Relaxed structures from a DFT study of an adlayer of CH3O on Si-terminated MnP-type RhSi(011) (axes b < a < c)

They can include metastable forms and reference structures, such as a clean host or a free molecule. Learned potentials proposed many of the starting structures, and made any amorphous part.

A slab (CH3ORh48Si48), relaxed in rev-vdW-DF2 with the first 48 atoms held:
101
Lattice="13.2151 0 0 -5.5688 11.9845 0 0 0 25" pbc="T T F"
Si 12.645 1.027 6
Si 5.431 1.414 6
Si 7.949 4.023 6
Si 0.735 4.41 6
Si 3.253 7.019 6
Si 9.255 7.406 6
Si -1.443 10.016 6
Si 4.559 10.403 6
Rh 10.353 0.718 6.726
Rh 1.421 2.201 6.726
Rh 5.657 3.714 6.726
Rh 9.94 5.197 6.726
Rh 0.961 6.71 6.726
Rh 5.244 8.194 6.726
Rh -3.735 9.707 6.726
Rh 0.548 11.19 6.726
Rh 3.475 0.243 6.992
Rh 7.711 1.756 6.992
Rh -1.221 3.239 6.992
Rh 3.015 4.752 6.992
Rh 7.298 6.235 6.992
Rh -1.681 7.748 6.992
Rh 2.602 9.231 6.992
Rh 6.838 10.744 6.992
Si 3.701 2.543 7.718
Si 9.702 2.93 7.718
Si -0.995 5.539 7.718
Si 5.006 5.926 7.718
Si 7.524 8.535 7.718
Si 0.31 8.922 7.718
Si 2.828 11.531 7.718
Si -4.386 11.918 7.718
Si 0.161 2.173 8.795
Si 6.162 2.559 8.795
Si 8.68 5.169 8.795
Si 1.466 5.556 8.795
Si 3.984 8.165 8.795
Si -3.23 8.552 8.795
Si -0.712 11.161 8.795
Si 5.289 11.548 8.795
Rh 6.848 0.35 9.521
Rh 11.084 1.863 9.521
Rh 2.152 3.346 9.521
Rh 6.388 4.859 9.521
Rh -2.544 6.343 9.521
Rh 1.692 7.856 9.521
Rh 5.975 9.339 9.521
Rh -3.004 10.852 9.521
Rh 4.224 1.395 9.731
Rh 8.436 2.92 9.723
Rh -0.47 4.39 9.711
Rh 3.744 5.917 9.73
Rh 8.048 7.387 9.731
Rh -0.951 8.911 9.731
Rh 3.35 10.381 9.727
Rh 7.566 11.913 9.728
Si 9.131 0.719 10.482
Si 1.926 1.084 10.478
Si 4.427 3.705 10.479
Si 10.45 4.074 10.466
Si -0.268 6.696 10.484
Si 5.752 7.074 10.48
Si 8.252 9.701 10.475
Si 1.055 10.073 10.489
Si 5.627 0.468 11.669
Si 11.658 0.821 11.707
Si 0.916 3.467 11.658
Si 7.011 3.781 11.662
Si 9.443 6.448 11.673
Si 2.312 6.791 11.666
Si 4.738 9.445 11.661
Si -2.374 9.781 11.666
Rh 7.729 1.572 12.241
Rh -1.378 3.174 12.204
Rh 6.837 10.572 12.245
Rh 3.315 0.172 12.253
Rh 3.015 4.579 12.261
Rh 7.138 6.16 12.254
Rh -1.683 7.566 12.261
Rh 2.435 9.156 12.265
Rh 0.707 1.169 12.494
Rh 5.015 2.642 12.498
Rh 9.231 4.141 12.463
Rh 0.321 5.642 12.507
Rh 4.542 7.161 12.503
Rh 8.84 8.634 12.492
Rh -0.152 10.168 12.51
Rh 4.142 11.611 12.452
Si 2.705 2.345 13.036
Si 5.244 4.946 13.039
Si -1.989 5.307 13.049
Si 0.54 7.946 13.048
Si 6.54 8.342 13.036
Si -4.154 10.944 13.028
Si 1.858 11.35 13.062
Si 9.931 1.953 13.29
O 10.096 1.766 14.925
H 12.096 1.648 15.51
H 11.384 3.289 15.569
C 11.179 2.219 15.736
H 10.898 2.06 16.785

A slab (CH3ORh48Si48), relaxed in rev-vdW-DF2 with the first 48 atoms held:
101
Lattice="13.2151 0 0 -5.5688 11.9845 0 0 0 25" pbc="T T F"
Si 12.645 1.027 6
Si 5.431 1.414 6
Si 7.949 4.023 6
Si 0.735 4.41 6
Si 3.253 7.019 6
Si 9.255 7.406 6
Si -1.443 10.016 6
Si 4.559 10.403 6
Rh 10.353 0.718 6.726
Rh 1.421 2.201 6.726
Rh 5.657 3.714 6.726
Rh 9.94 5.197 6.726
Rh 0.961 6.71 6.726
Rh 5.244 8.194 6.726
Rh -3.735 9.707 6.726
Rh 0.548 11.19 6.726
Rh 3.475 0.243 6.992
Rh 7.711 1.756 6.992
Rh -1.221 3.239 6.992
Rh 3.015 4.752 6.992
Rh 7.298 6.235 6.992
Rh -1.681 7.748 6.992
Rh 2.602 9.231 6.992
Rh 6.838 10.744 6.992
Si 3.701 2.543 7.718
Si 9.702 2.93 7.718
Si -0.995 5.539 7.718
Si 5.006 5.926 7.718
Si 7.524 8.535 7.718
Si 0.31 8.922 7.718
Si 2.828 11.531 7.718
Si -4.386 11.918 7.718
Si 0.161 2.173 8.795
Si 6.162 2.559 8.795
Si 8.68 5.169 8.795
Si 1.466 5.556 8.795
Si 3.984 8.165 8.795
Si -3.23 8.552 8.795
Si -0.712 11.161 8.795
Si 5.289 11.548 8.795
Rh 6.848 0.35 9.521
Rh 11.084 1.863 9.521
Rh 2.152 3.346 9.521
Rh 6.388 4.859 9.521
Rh -2.544 6.343 9.521
Rh 1.692 7.856 9.521
Rh 5.975 9.339 9.521
Rh -3.004 10.852 9.521
Rh 4.225 1.395 9.731
Rh 8.436 2.919 9.722
Rh -0.47 4.391 9.713
Rh 3.744 5.916 9.73
Rh 8.048 7.387 9.731
Rh -0.951 8.911 9.732
Rh 3.351 10.382 9.726
Rh 7.565 11.913 9.729
Si 9.13 0.719 10.482
Si 1.928 1.084 10.476
Si 4.427 3.705 10.481
Si 10.449 4.075 10.467
Si -0.268 6.696 10.486
Si 5.753 7.074 10.48
Si 8.251 9.701 10.476
Si 1.056 10.075 10.486
Si 5.627 0.47 11.669
Si 11.661 0.823 11.707
Si 0.918 3.47 11.657
Si 7.011 3.782 11.662
Si 9.445 6.45 11.674
Si 2.312 6.791 11.667
Si 4.74 9.448 11.66
Si -2.374 9.781 11.666
Rh 7.727 1.572 12.242
Rh -1.376 3.178 12.203
Rh 3.317 0.173 12.253
Rh 3.017 4.58 12.262
Rh 7.14 6.16 12.253
Rh -1.683 7.566 12.264
Rh 2.438 9.159 12.261
Rh 6.835 10.575 12.251
Rh 0.71 1.169 12.487
Rh 5.016 2.644 12.501
Rh 9.232 4.141 12.464
Rh 0.322 5.644 12.51
Rh 4.543 7.162 12.502
Rh 8.84 8.635 12.493
Rh -0.152 10.167 12.508
Rh 4.145 11.618 12.456
Si 2.706 2.345 13.034
Si 5.245 4.948 13.041
Si 0.542 7.948 13.047
Si 6.54 8.343 13.036
Si -4.153 10.945 13.028
Si -1.989 5.307 13.055
Si 1.855 11.35 13.058
Si 9.937 1.959 13.293
O 10.184 1.942 14.929
H 10.666 0.006 15.552
H 8.943 0.465 15.747
C 9.982 0.832 15.805
H 10.186 1.175 16.827

A slab (CH3ORh48Si48), relaxed in rev-vdW-DF2 with the first 48 atoms held:
101
Lattice="13.2151 0 0 -5.5688 11.9845 0 0 0 25" pbc="T T F"
Si 12.645 1.027 6
Si 5.431 1.414 6
Si 7.949 4.023 6
Si 0.735 4.41 6
Si 3.253 7.019 6
Si 9.255 7.406 6
Si -1.443 10.016 6
Si 4.559 10.403 6
Rh 10.353 0.718 6.726
Rh 1.421 2.201 6.726
Rh 5.657 3.714 6.726
Rh 9.94 5.197 6.726
Rh 0.961 6.71 6.726
Rh 5.244 8.194 6.726
Rh -3.735 9.707 6.726
Rh 0.548 11.19 6.726
Rh 3.475 0.243 6.992
Rh 7.711 1.756 6.992
Rh -1.221 3.239 6.992
Rh 3.015 4.752 6.992
Rh 7.298 6.235 6.992
Rh -1.681 7.748 6.992
Rh 2.602 9.231 6.992
Rh 6.838 10.744 6.992
Si 3.701 2.543 7.718
Si 9.702 2.93 7.718
Si -0.995 5.539 7.718
Si 5.006 5.926 7.718
Si 7.524 8.535 7.718
Si 0.31 8.922 7.718
Si 2.828 11.531 7.718
Si -4.386 11.918 7.718
Si 0.161 2.173 8.795
Si 6.162 2.559 8.795
Si 8.68 5.169 8.795
Si 1.466 5.556 8.795
Si 3.984 8.165 8.795
Si -3.23 8.552 8.795
Si -0.712 11.161 8.795
Si 5.289 11.548 8.795
Rh 6.848 0.35 9.521
Rh 11.084 1.863 9.521
Rh 2.152 3.346 9.521
Rh 6.388 4.859 9.521
Rh -2.544 6.343 9.521
Rh 1.692 7.856 9.521
Rh 5.975 9.339 9.521
Rh -3.004 10.852 9.521
Rh 4.224 1.395 9.731
Rh 8.436 2.92 9.723
Rh -0.47 4.39 9.711
Rh 3.744 5.917 9.73
Rh 8.048 7.387 9.731
Rh -0.951 8.911 9.731
Rh 3.35 10.381 9.727
Rh 7.566 11.913 9.728
Si 9.131 0.719 10.482
Si 1.926 1.084 10.478
Si 4.427 3.705 10.479
Si 10.45 4.074 10.466
Si -0.268 6.696 10.484
Si 5.752 7.074 10.48
Si 8.252 9.701 10.475
Si 1.055 10.073 10.489
Si 5.627 0.468 11.669
Si 11.658 0.821 11.707
Si 0.916 3.467 11.658
Si 7.011 3.781 11.662
Si 9.443 6.448 11.673
Si 2.311 6.791 11.666
Si 4.738 9.445 11.661
Si -2.374 9.781 11.666
Rh 7.729 1.572 12.241
Rh -1.378 3.174 12.204
Rh 6.837 10.572 12.245
Rh 3.315 0.172 12.253
Rh 3.015 4.579 12.261
Rh 7.138 6.16 12.254
Rh -1.683 7.566 12.261
Rh 2.435 9.156 12.265
Rh 0.707 1.169 12.494
Rh 5.015 2.642 12.498
Rh 9.23 4.141 12.463
Rh 0.321 5.642 12.507
Rh 4.542 7.16 12.503
Rh 8.84 8.634 12.492
Rh -0.152 10.168 12.51
Rh 4.142 11.611 12.452
Si 2.705 2.345 13.037
Si 5.244 4.946 13.039
Si -1.989 5.307 13.049
Si 0.54 7.946 13.048
Si 6.54 8.342 13.036
Si -4.154 10.944 13.028
Si 1.858 11.35 13.062
Si 9.931 1.953 13.289
O 10.094 1.765 14.925
H 12.098 1.667 15.503
H 11.366 3.298 15.579
C 11.174 2.223 15.737
H 10.898 2.051 16.786

A slab (CH3ORh48Si48), relaxed in rev-vdW-DF2 with the first 48 atoms held:
101
Lattice="13.2151 0 0 -5.5688 11.9845 0 0 0 25" pbc="T T F"
Si 12.645 1.027 6
Si 5.431 1.414 6
Si 7.949 4.023 6
Si 0.735 4.41 6
Si 3.253 7.019 6
Si 9.255 7.406 6
Si -1.443 10.016 6
Si 4.559 10.403 6
Rh 10.353 0.718 6.726
Rh 1.421 2.201 6.726
Rh 5.657 3.714 6.726
Rh 9.94 5.197 6.726
Rh 0.961 6.71 6.726
Rh 5.244 8.194 6.726
Rh -3.735 9.707 6.726
Rh 0.548 11.19 6.726
Rh 3.475 0.243 6.992
Rh 7.711 1.756 6.992
Rh -1.221 3.239 6.992
Rh 3.015 4.752 6.992
Rh 7.298 6.235 6.992
Rh -1.681 7.748 6.992
Rh 2.602 9.231 6.992
Rh 6.838 10.744 6.992
Si 3.701 2.543 7.718
Si 9.702 2.93 7.718
Si -0.995 5.539 7.718
Si 5.006 5.926 7.718
Si 7.524 8.535 7.718
Si 0.31 8.922 7.718
Si 2.828 11.531 7.718
Si -4.386 11.918 7.718
Si 0.161 2.173 8.795
Si 6.162 2.559 8.795
Si 8.68 5.169 8.795
Si 1.466 5.556 8.795
Si 3.984 8.165 8.795
Si -3.23 8.552 8.795
Si -0.712 11.161 8.795
Si 5.289 11.548 8.795
Rh 6.848 0.35 9.521
Rh 11.084 1.863 9.521
Rh 2.152 3.346 9.521
Rh 6.388 4.859 9.521
Rh -2.544 6.343 9.521
Rh 1.692 7.856 9.521
Rh 5.975 9.339 9.521
Rh -3.004 10.852 9.521
Rh 4.225 1.395 9.731
Rh 8.441 2.918 9.732
Rh -0.472 4.39 9.726
Rh 3.742 5.921 9.729
Rh 8.048 7.387 9.731
Rh -0.956 8.912 9.722
Rh 3.353 10.383 9.713
Rh 7.567 11.908 9.73
Si 9.123 0.703 10.487
Si 1.929 1.082 10.48
Si 4.428 3.708 10.476
Si 10.448 4.082 10.486
Si -0.262 6.711 10.482
Si 5.751 7.076 10.476
Si 8.251 9.697 10.481
Si 1.057 10.068 10.468
Si 5.622 0.457 11.674
Si 11.705 0.799 11.667
Si 0.917 3.456 11.66
Si 7.018 3.789 11.666
Si 9.451 6.463 11.669
Si 2.269 6.815 11.706
Si 4.741 9.462 11.657
Si -2.38 9.774 11.662
Rh -1.665 7.564 12.243
Rh 2.448 9.17 12.203
Rh 3.317 0.168 12.253
Rh 7.709 1.574 12.264
Rh -1.385 3.167 12.261
Rh 3.012 4.582 12.251
Rh 7.141 6.165 12.252
Rh 6.84 10.572 12.262
Rh 0.72 1.17 12.502
Rh 5.017 2.643 12.493
Rh 9.24 4.175 12.508
Rh 0.322 5.625 12.455
Rh 4.533 7.161 12.487
Rh 8.839 8.636 12.501
Rh -0.16 10.133 12.465
Rh 4.145 11.636 12.51
Si 9.934 1.956 13.047
Si 2.717 2.35 13.036
Si 5.24 4.953 13.028
Si 6.529 8.338 13.034
Si -4.146 10.941 13.041
Si -1.968 5.357 13.058
Si 1.834 11.299 13.056
Si 0.545 7.951 13.293
O 0.8 7.929 14.928
H 1.298 5.988 15.524
H -0.421 6.444 15.759
C 0.618 6.812 15.798
H 0.843 7.146 16.819

A slab (CH3ORh48Si48), relaxed in rev-vdW-DF2 with the first 48 atoms held:
101
Lattice="13.2151 0 0 -5.5688 11.9845 0 0 0 25" pbc="T T F"
Si 12.645 1.027 6
Si 5.431 1.414 6
Si 7.949 4.023 6
Si 0.735 4.41 6
Si 3.253 7.019 6
Si 9.255 7.406 6
Si -1.443 10.016 6
Si 4.559 10.403 6
Rh 10.353 0.718 6.726
Rh 1.421 2.201 6.726
Rh 5.657 3.714 6.726
Rh 9.94 5.197 6.726
Rh 0.961 6.71 6.726
Rh 5.244 8.194 6.726
Rh -3.735 9.707 6.726
Rh 0.548 11.19 6.726
Rh 3.475 0.243 6.992
Rh 7.711 1.756 6.992
Rh -1.221 3.239 6.992
Rh 3.015 4.752 6.992
Rh 7.298 6.235 6.992
Rh -1.681 7.748 6.992
Rh 2.602 9.231 6.992
Rh 6.838 10.744 6.992
Si 3.701 2.543 7.718
Si 9.702 2.93 7.718
Si -0.995 5.539 7.718
Si 5.006 5.926 7.718
Si 7.524 8.535 7.718
Si 0.31 8.922 7.718
Si 2.828 11.531 7.718
Si -4.386 11.918 7.718
Si 0.161 2.173 8.795
Si 6.162 2.559 8.795
Si 8.68 5.169 8.795
Si 1.466 5.556 8.795
Si 3.984 8.165 8.795
Si -3.23 8.552 8.795
Si -0.712 11.161 8.795
Si 5.289 11.548 8.795
Rh 6.848 0.35 9.521
Rh 11.084 1.863 9.521
Rh 2.152 3.346 9.521
Rh 6.388 4.859 9.521
Rh -2.544 6.343 9.521
Rh 1.692 7.856 9.521
Rh 5.975 9.339 9.521
Rh -3.004 10.852 9.521
Rh 4.224 1.395 9.731
Rh 8.436 2.92 9.722
Rh -0.47 4.391 9.713
Rh 3.744 5.916 9.73
Rh 8.048 7.387 9.731
Rh -0.951 8.911 9.732
Rh 3.351 10.382 9.726
Rh 7.565 11.913 9.729
Si 9.13 0.719 10.481
Si 1.928 1.084 10.476
Si 4.427 3.705 10.481
Si 10.449 4.075 10.467
Si -0.268 6.696 10.486
Si 5.752 7.074 10.48
Si 8.251 9.701 10.476
Si 1.056 10.074 10.486
Si 5.627 0.47 11.669
Si 11.661 0.823 11.707
Si 0.917 3.47 11.658
Si 7.011 3.782 11.662
Si 9.445 6.45 11.674
Si 2.312 6.791 11.667
Si 4.74 9.448 11.66
Si -2.374 9.781 11.666
Rh 7.727 1.572 12.24
Rh -1.376 3.178 12.204
Rh 3.317 0.173 12.253
Rh 3.017 4.58 12.262
Rh 7.139 6.16 12.253
Rh -1.683 7.566 12.264
Rh 2.437 9.159 12.261
Rh 6.835 10.575 12.251
Rh 0.71 1.169 12.488
Rh 5.016 2.644 12.501
Rh 9.231 4.142 12.464
Rh 0.322 5.644 12.51
Rh 4.543 7.162 12.502
Rh 8.839 8.635 12.493
Rh -0.153 10.167 12.507
Rh 4.145 11.618 12.456
Si 2.706 2.346 13.034
Si 5.245 4.949 13.04
Si 0.542 7.948 13.047
Si 6.54 8.343 13.036
Si -4.153 10.945 13.028
Si -1.99 5.307 13.056
Si 1.855 11.35 13.057
Si 9.935 1.96 13.293
O 10.176 1.945 14.93
H 4.997 11.977 15.565
H 8.868 0.537 15.761
C 9.923 0.853 15.814
H 10.147 1.192 16.833

A slab (C4H12O4Rh48Si48), relaxed in rev-vdW-DF2 with the first 48 atoms held:
116
Lattice="13.2151 0 0 -5.5688 11.9845 0 0 0 25" pbc="T T F"
Si 12.645 1.027 6
Si 5.431 1.414 6
Si 7.949 4.023 6
Si 0.735 4.41 6
Si 3.253 7.019 6
Si 9.255 7.406 6
Si -1.443 10.016 6
Si 4.559 10.403 6
Rh 10.353 0.718 6.726
Rh 1.421 2.201 6.726
Rh 5.657 3.714 6.726
Rh 9.94 5.197 6.726
Rh 0.961 6.71 6.726
Rh 5.244 8.194 6.726
Rh -3.735 9.707 6.726
Rh 0.548 11.19 6.726
Rh 3.475 0.243 6.992
Rh 7.711 1.756 6.992
Rh -1.221 3.239 6.992
Rh 3.015 4.752 6.992
Rh 7.298 6.235 6.992
Rh -1.681 7.748 6.992
Rh 2.602 9.231 6.992
Rh 6.838 10.744 6.992
Si 3.701 2.543 7.718
Si 9.702 2.93 7.718
Si -0.995 5.539 7.718
Si 5.006 5.926 7.718
Si 7.524 8.535 7.718
Si 0.31 8.922 7.718
Si 2.828 11.531 7.718
Si -4.386 11.918 7.718
Si 0.161 2.173 8.795
Si 6.162 2.559 8.795
Si 8.68 5.169 8.795
Si 1.466 5.556 8.795
Si 3.984 8.165 8.795
Si -3.23 8.552 8.795
Si -0.712 11.161 8.795
Si 5.289 11.548 8.795
Rh 6.848 0.35 9.521
Rh 11.084 1.863 9.521
Rh 2.152 3.346 9.521
Rh 6.388 4.859 9.521
Rh -2.544 6.343 9.521
Rh 1.692 7.856 9.521
Rh 5.975 9.339 9.521
Rh -3.004 10.852 9.521
Rh 4.228 1.388 9.706
Rh 8.437 2.929 9.73
Rh -0.463 4.391 9.73
Rh 3.737 5.917 9.706
Rh 8.051 7.38 9.706
Rh -0.955 8.921 9.73
Rh 3.36 10.383 9.73
Rh 7.56 11.909 9.706
Si 9.121 0.709 10.467
Si 1.933 1.082 10.477
Si 4.426 3.707 10.477
Si 10.451 4.077 10.467
Si -0.27 6.702 10.467
Si 5.757 7.074 10.477
Si 8.249 9.7 10.477
Si 1.059 10.069 10.467
Si 5.588 0.458 11.658
Si 11.712 0.767 11.658
Si 0.977 3.421 11.722
Si 6.95 3.825 11.722
Si 9.412 6.451 11.658
Si 2.32 6.759 11.658
Si 4.8 9.413 11.722
Si -2.442 9.818 11.722
Rh 3.288 0.182 12.206
Rh 7.704 1.579 12.23
Rh -1.378 3.158 12.23
Rh 3.039 4.557 12.206
Rh 7.112 6.174 12.206
Rh -1.688 7.572 12.23
Rh 2.445 9.15 12.23
Rh 6.862 10.549 12.206
Rh 0.702 1.147 12.439
Rh 5.003 2.618 12.439
Rh 4.526 7.139 12.439
Rh 8.826 8.611 12.439
Rh 9.225 4.156 12.483
Rh 0.318 5.624 12.483
Rh -0.166 10.149 12.483
Rh 4.141 11.616 12.483
Si 9.937 1.944 13.013
Si -1.988 5.337 13.013
Si 0.545 7.936 13.013
Si 1.835 11.329 13.013
Si 2.734 2.319 13.305
Si 5.21 4.955 13.305
Si 6.557 8.311 13.305
Si -4.182 10.947 13.305
O 2.479 2.382 14.94
O 5.374 4.751 14.94
O 6.303 8.374 14.94
O -4.019 10.743 14.94
H 1.341 4.095 15.33
H 7.406 4.437 15.333
H 5.16 10.084 15.331
H -1.988 10.429 15.337
H 2.968 0.093 15.705
C 2.222 3.556 15.719
H 3.092 4.229 15.708
C 6.547 5.013 15.72
H 6.793 6.085 15.705
C 6.044 9.549 15.719
H 6.912 10.223 15.705
C -2.847 11.006 15.721
H 2.019 3.228 16.748
H 6.333 4.694 16.749
H 5.844 9.221 16.748
H -3.062 10.689 16.751

A slab (C4H12O4Rh48Si48), relaxed in rev-vdW-DF2 with the first 48 atoms held:
116
Lattice="13.2151 0 0 -5.5688 11.9845 0 0 0 25" pbc="T T F"
Si 12.645 1.027 6
Si 5.431 1.414 6
Si 7.949 4.023 6
Si 0.735 4.41 6
Si 3.253 7.019 6
Si 9.255 7.406 6
Si -1.443 10.016 6
Si 4.559 10.403 6
Rh 10.353 0.718 6.726
Rh 1.421 2.201 6.726
Rh 5.657 3.714 6.726
Rh 9.94 5.197 6.726
Rh 0.961 6.71 6.726
Rh 5.244 8.194 6.726
Rh -3.735 9.707 6.726
Rh 0.548 11.19 6.726
Rh 3.475 0.243 6.992
Rh 7.711 1.756 6.992
Rh -1.221 3.239 6.992
Rh 3.015 4.752 6.992
Rh 7.298 6.235 6.992
Rh -1.681 7.748 6.992
Rh 2.602 9.231 6.992
Rh 6.838 10.744 6.992
Si 3.701 2.543 7.718
Si 9.702 2.93 7.718
Si -0.995 5.539 7.718
Si 5.006 5.926 7.718
Si 7.524 8.535 7.718
Si 0.31 8.922 7.718
Si 2.828 11.531 7.718
Si -4.386 11.918 7.718
Si 0.161 2.173 8.795
Si 6.162 2.559 8.795
Si 8.68 5.169 8.795
Si 1.466 5.556 8.795
Si 3.984 8.165 8.795
Si -3.23 8.552 8.795
Si -0.712 11.161 8.795
Si 5.289 11.548 8.795
Rh 6.848 0.35 9.521
Rh 11.084 1.863 9.521
Rh 2.152 3.346 9.521
Rh 6.388 4.859 9.521
Rh -2.544 6.343 9.521
Rh 1.692 7.856 9.521
Rh 5.975 9.339 9.521
Rh -3.004 10.852 9.521
Rh 4.23 1.389 9.709
Rh 8.432 2.922 9.721
Rh -0.461 4.385 9.706
Rh 3.742 5.92 9.714
Rh 8.055 7.385 9.728
Rh -0.955 8.921 9.711
Rh 3.353 10.38 9.73
Rh 7.556 11.914 9.716
Si 9.127 0.719 10.479
Si 1.936 1.08 10.463
Si 4.421 3.699 10.464
Si 10.462 4.074 10.465
Si -0.273 6.697 10.459
Si 5.754 7.07 10.482
Si 8.257 9.711 10.474
Si 1.049 10.068 10.487
Si 5.606 0.457 11.667
Si 11.647 0.81 11.704
Si 0.944 3.414 11.71
Si 6.991 3.766 11.673
Si 9.475 6.404 11.72
Si 2.309 6.78 11.672
Si 4.742 9.436 11.67
Si -2.426 9.817 11.711
Rh 3.294 0.188 12.199
Rh 7.722 1.559 12.236
Rh -1.388 3.171 12.186
Rh 3.009 4.571 12.19
Rh 7.13 6.136 12.244
Rh -1.683 7.58 12.178
Rh 6.848 10.554 12.22
Rh 2.425 9.142 12.256
Rh 0.683 1.131 12.411
Rh 9.224 4.126 12.427
Rh 8.841 8.601 12.431
Rh 4.136 11.602 12.446
Rh 4.985 2.621 12.468
Rh 0.295 5.607 12.453
Rh 4.546 7.158 12.505
Rh -0.165 10.159 12.507
Si 5.208 4.919 13.041
Si 0.504 7.91 13.036
Si 6.561 8.341 13.041
Si 1.844 11.336 13.056
Si 9.941 1.959 13.282
Si 2.69 2.3 13.28
Si -1.975 5.295 13.279
Si -4.166 10.955 13.28
O 10.129 1.758 14.918
O 2.438 2.424 14.917
O -2.1 5.553 14.912
O -4.048 10.728 14.914
H 1.243 4.085 15.346
H 12.062 1.101 15.37
H 11.839 2.879 15.401
H -2.024 10.452 15.371
H 3.006 4.362 15.477
H 9.477 4.359 15.473
C 11.362 1.912 15.631
C 2.201 3.627 15.648
H 9.218 6.133 15.551
H 2.894 0.106 15.716
C 9.951 5.326 15.712
C -2.904 11.014 15.728
H 11.131 1.86 16.703
H 2.163 3.367 16.714
H 10.265 5.325 16.765
H -3.144 10.697 16.751

A slab (C4H12O4Rh48Si48), relaxed in rev-vdW-DF2 with the first 48 atoms held:
116
Lattice="13.2151 0 0 -5.5688 11.9845 0 0 0 25" pbc="T T F"
Si 12.645 1.027 6
Si 5.431 1.414 6
Si 7.949 4.023 6
Si 0.735 4.41 6
Si 3.253 7.019 6
Si 9.255 7.406 6
Si -1.443 10.016 6
Si 4.559 10.403 6
Rh 10.353 0.718 6.726
Rh 1.421 2.201 6.726
Rh 5.657 3.714 6.726
Rh 9.94 5.197 6.726
Rh 0.961 6.71 6.726
Rh 5.244 8.194 6.726
Rh -3.735 9.707 6.726
Rh 0.548 11.19 6.726
Rh 3.475 0.243 6.992
Rh 7.711 1.756 6.992
Rh -1.221 3.239 6.992
Rh 3.015 4.752 6.992
Rh 7.298 6.235 6.992
Rh -1.681 7.748 6.992
Rh 2.602 9.231 6.992
Rh 6.838 10.744 6.992
Si 3.701 2.543 7.718
Si 9.702 2.93 7.718
Si -0.995 5.539 7.718
Si 5.006 5.926 7.718
Si 7.524 8.535 7.718
Si 0.31 8.922 7.718
Si 2.828 11.531 7.718
Si -4.386 11.918 7.718
Si 0.161 2.173 8.795
Si 6.162 2.559 8.795
Si 8.68 5.169 8.795
Si 1.466 5.556 8.795
Si 3.984 8.165 8.795
Si -3.23 8.552 8.795
Si -0.712 11.161 8.795
Si 5.289 11.548 8.795
Rh 6.848 0.35 9.521
Rh 11.084 1.863 9.521
Rh 2.152 3.346 9.521
Rh 6.388 4.859 9.521
Rh -2.544 6.343 9.521
Rh 1.692 7.856 9.521
Rh 5.975 9.339 9.521
Rh -3.004 10.852 9.521
Rh 4.229 1.387 9.706
Rh 8.435 2.927 9.726
Rh -0.462 4.386 9.723
Rh 3.738 5.919 9.711
Rh 8.056 7.384 9.708
Rh -0.957 8.921 9.71
Rh 3.354 10.383 9.733
Rh 7.56 11.908 9.721
Si 9.122 0.712 10.475
Si 1.936 1.081 10.473
Si 4.422 3.706 10.472
Si 10.459 4.085 10.472
Si -0.275 6.701 10.454
Si 5.755 7.069 10.467
Si 8.257 9.701 10.482
Si 1.05 10.065 10.474
Si 5.59 0.447 11.659
Si 11.699 0.778 11.667
Si 0.963 3.413 11.72
Si 6.941 3.801 11.716
Si 9.469 6.414 11.702
Si 2.312 6.761 11.669
Si 4.748 9.442 11.682
Si -2.433 9.812 11.707
Rh 3.288 0.18 12.205
Rh 7.697 1.567 12.237
Rh -1.392 3.168 12.222
Rh 3.031 4.559 12.199
Rh 7.134 6.153 12.191
Rh -1.68 7.577 12.182
Rh 2.431 9.14 12.239
Rh 6.85 10.539 12.236
Rh 0.696 1.136 12.431
Rh 4.989 2.61 12.436
Rh 9.206 4.141 12.433
Rh 0.299 5.605 12.443
Rh 8.843 8.602 12.445
Rh 4.538 7.137 12.466
Rh -0.168 10.146 12.494
Rh 4.138 11.627 12.494
Si 9.938 1.967 13.034
Si 0.512 7.908 13.024
Si 6.552 8.303 13.049
Si 1.828 11.322 13.028
Si 2.722 2.316 13.298
Si 5.205 4.928 13.286
Si -1.984 5.327 13.265
Si -4.159 10.945 13.299
O 2.461 2.391 14.931
O 5.402 4.789 14.928
O -2.218 5.414 14.905
O -4.014 10.699 14.929
H 1.192 3.992 15.376
H 7.429 4.61 15.409
H -3.222 7.18 15.402
H -1.976 10.483 15.356
H 6.761 6.266 15.531
H -1.44 7.257 15.531
H 2.949 4.327 15.566
H 2.893 0.109 15.733
C 2.161 3.568 15.69
C 6.538 5.197 15.689
C -2.32 6.608 15.68
C -2.87 11.011 15.733
H 2.1 3.271 16.746
H 6.306 5.026 16.749
H -2.382 6.314 16.736
H -3.087 10.672 16.755
